Relaxed structures: I41/amd Sn(101) on P-3m1 Sc2C(0001)

2 cells of Sn(101) on 4 of Sc2C(0001), with [010] along [1-100]; the film is strained by −0.1% and −1.4% in the plane and +0.9% along its normal. The learned potential PET-MAD placed the film on the substrate, for up to three pairs of terminations. DFT then relaxed up to 6 Å on each side of the interface, with the rest of the substrate held and the rest of the film rigid, and the same atoms of each slab alone.

The strained slab of I41/amd Sn(101) alone (Sn20), relaxed in r2SCAN+rVV10:
20
Lattice="0 5.7543 0 -6.6444 0 0 0 0 25.6" pbc="T T F"
Sn -4.451 2.528 6.906
Sn -1.152 5.406 6.858
Sn -1.584 2.529 7.623
Sn -4.938 5.405 7.629
Sn -2.65 5.407 9.546
Sn -5.978 2.529 9.573
Sn -3.036 2.53 10.352
Sn -6.361 5.406 10.364
Sn -0.832 2.529 12.442
Sn -4.154 5.407 12.442
Sn -4.548 2.529 13.18
Sn -1.226 5.406 13.18
Sn -2.331 2.528 15.254
Sn -5.654 5.405 15.254
Sn -6.054 2.53 16.025
Sn -2.732 5.407 16.025
Sn -3.716 2.525 18.011
Sn -0.394 5.402 18.011
Sn -0.841 2.527 18.741
Sn -4.163 5.404 18.741
